Relaxed crystal structures

Sc5Ti3N8 (R-3m), relaxed in r2SCAN:
{"group": "R-3m", "cell": {"a": 6.193, "c": 15.229}, "sites": [["Sc", "3a", 0, 0, 0], ["Sc", "3b", 0, 0, 0.5], ["Sc", "9d", 0.5, 0, 0.5], ["Ti", "9e", 0.5, 0, 0], ["N", "6c", 0, 0, 0.2545], ["N", "18h", 0.1632, 0.8368, 0.5868]]}

CeThCN (P4/mmm), relaxed in r2SCAN:
{"group": "P4/mmm", "cell": {"a": 3.722, "c": 5.193}, "sites": [["Ce", "1a", 0, 0, 0], ["Th", "1d", 0.5, 0.5, 0.5], ["C", "1b", 0, 0, 0.5], ["N", "1c", 0.5, 0.5, 0]]}

Sc2Hf3N4 (C2/m), relaxed in r2SCAN:
{"group": "C2/m", "cell": {"a": 10.641, "b": 3.217, "c": 7.823, "beta": 120.4}, "sites": [["Sc", "4i", 0.2028, 0, 0.3044], ["Hf", "2c", 0, 0, 0.5], ["Hf", "4i", 0.3943, 0, 0.1059], ["N", "4i", 0.2007, 0, 0.7995], ["N", "4i", 0.4031, 0, 0.5998]]}

HfMoN (P4/nmm), relaxed in r2SCAN:
{"group": "P4/nmm", "origin": 2, "cell": {"a": 3.178, "c": 7.807}, "sites": [["Hf", "2c", 0.25, 0.25, 0.1583], ["Mo", "2c", 0.25, 0.25, 0.5854], ["N", "2c", 0.25, 0.25, 0.8701]]}

TaMoN (P4/nmm), relaxed in r2SCAN:
{"group": "P4/nmm", "origin": 2, "cell": {"a": 3.077, "c": 7.813}, "sites": [["Ta", "2c", 0.25, 0.25, 0.1663], ["Mo", "2c", 0.25, 0.25, 0.597], ["N", "2c", 0.25, 0.25, 0.8768]]}
